Relaxed surfaces of CsNdTe2 (Fd-3m)

Miller indices refer to the conventional cell with roughly a = 13.7 Å. A slab's termination, or an adsorbate's site, needn't be the most stable one. Unless it was free, the lattice is the bulk crystal's, which may come from another functional.

A (100) slab (8 Cs, 8 Nd and 16 Te atoms), relaxed in r2SCAN+rVV10:
32
Lattice="9.6958 0 0 0 9.6958 0 0 0 27.1362" pbc="T T F"
Cs 7.272 2.394 7.94
Cs 7.272 7.302 7.94
Te 0.44 0 8.13
Te 4.408 0 8.13
Te 0.331 4.848 8.643
Te 4.517 4.848 8.643
Nd 2.424 2.385 8.731
Nd 2.424 7.311 8.731
Cs 4.911 0 11.763
Cs 9.633 0 11.763
Te 2.424 2.754 11.765
Nd 4.91 4.848 11.834
Nd 9.634 4.848 11.834
Te 2.424 6.942 11.765
Te 7.272 2.75 12.022
Te 7.272 6.946 12.022
Te 5.174 4.848 15.114
Te 9.37 4.848 15.114
Nd 7.272 2.486 15.302
Nd 7.272 7.21 15.302
Te 5.178 0 15.372
Te 9.366 0 15.372
Cs 2.424 2.487 15.373
Cs 2.424 7.209 15.373
Nd 0.039 0 18.405
Nd 4.809 0 18.405
Te 7.272 2.093 18.494
Te 7.272 7.603 18.494
Te 2.424 1.984 19.007
Te 2.424 7.712 19.007
Cs 0.03 4.848 19.196
Cs 4.818 4.848 19.196

A (210) slab (16 Cs, 16 Nd and 32 Te atoms), relaxed in r2SCAN+rVV10 with the first 28 atoms held:
64
Lattice="13.712 0 0 -6.856 15.3305 0 0 0 27.7448" pbc="T T F"
Nd 3.428 3.066 11.573
Cs 10.284 3.066 11.573
Nd 0 10.731 11.573
Cs 6.856 10.731 11.573
Te -3.192 10.415 11.678
Te 0.236 3.172 11.89
Te 0.236 13.692 12.789
Te 10.52 6.449 13
Nd 0 6.132 13.106
Cs 6.856 6.132 13.106
Cs -3.428 13.797 13.106
Nd 3.428 13.797 13.106
Te 3.192 5.815 13.211
Te 6.62 13.903 13.423
Te -0.236 9.093 14.322
Te 3.192 1.85 14.533
Nd 0 1.533 14.639
Cs 6.856 1.533 14.639
Nd -3.428 9.198 14.639
Cs 3.428 9.198 14.639
Te 10.52 1.216 14.745
Te 7.092 9.304 14.956
Te 0.236 4.494 15.855
Te 3.664 12.581 16.066
Nd 3.428 4.599 16.172
Cs 10.284 4.599 16.172
Cs 0 12.264 16.172
Nd 6.856 12.264 16.172
Te 5.845 11.936 8.038
Cs 0.192 4.604 8.246
Cs -3.913 12.151 8.239
Te 10.087 4.979 8.385
Te 3.968 4.532 8.731
Te -0.018 12.288 8.715
Nd 7.011 4.851 8.941
Nd 3.104 12.491 8.927
Cs 3.654 8.169 9.132
Cs 6.805 15.286 9.731
Te 7.355 7.703 9.759
Te 3.668 0.267 9.912
Nd -3.258 7.505 10.181
Nd -0.184 15.119 10.169
Te 3.071 15.194 10.179
Te -0.08 7.778 10.271
Te 6.698 2.823 11.245
Te 3.166 11.017 11.583
Te -3.69 11.979 16.163
Te 6.697 4.843 16.501
Te 6.774 15.218 17.474
Nd 10.453 0.162 17.564
Te 9.926 7.803 17.566
Nd 6.671 7.877 17.575
Te 3.667 7.397 17.833
Cs -0.052 7.709 18.013
Te 0.497 15.291 17.988
Cs -3.204 14.823 18.622
Nd 7.007 2.813 18.803
Nd -3.752 10.505 18.818
Te 3.965 3.131 19.013
Te 6.837 10.708 19.031
Te 10.084 2.687 19.359
Cs 0.189 3.062 19.499
Cs 2.942 10.844 19.507
Te -1.011 11.058 19.708

A (100) slab (12 Cs, 12 Nd and 24 Te atoms), relaxed in r2SCAN+rVV10 with the first 16 atoms held:
48
Lattice="9.6958 0 0 0 9.6958 0 0 0 33.9922" pbc="T T F"
Te 5.182 4.848 15.046
Te 9.362 4.848 15.046
Cs 2.424 2.424 15.282
Nd 7.272 2.424 15.282
Cs 2.424 7.272 15.282
Nd 7.272 7.272 15.282
Te 5.182 0 15.518
Te 9.362 0 15.518
Te 7.272 2.09 18.474
Te 7.272 7.606 18.474
Nd 0 0 18.71
Nd 4.848 0 18.71
Cs 0 4.848 18.71
Cs 4.848 4.848 18.71
Te 2.424 2.09 18.946
Te 2.424 7.606 18.946
Cs 7.272 2.385 7.946
Cs 7.272 7.311 7.946
Te 0.43 0 8.17
Te 4.418 0 8.17
Te 0.329 4.848 8.596
Te 4.518 4.848 8.596
Nd 2.424 2.383 8.701
Nd 2.424 7.313 8.701
Te 2.424 2.774 11.721
Te 2.424 6.922 11.721
Cs 4.874 0 11.842
Cs 9.67 0 11.842
Nd 4.924 4.848 11.788
Nd 9.62 4.848 11.788
Te 7.272 2.732 11.992
Te 7.272 6.964 11.992
Te 0.308 0 22
Te 4.54 0 22
Nd 2.424 2.348 22.204
Cs 7.272 2.398 22.15
Nd 2.424 7.348 22.204
Cs 7.272 7.298 22.15
Te 0.35 4.848 22.271
Te 4.498 4.848 22.271
Nd 4.889 4.848 25.291
Nd 9.655 4.848 25.291
Te 2.424 2.753 25.397
Te 2.424 6.942 25.397
Te 7.272 2.854 25.822
Te 7.272 6.842 25.822
Cs 4.887 0 26.046
Cs 9.657 0 26.046
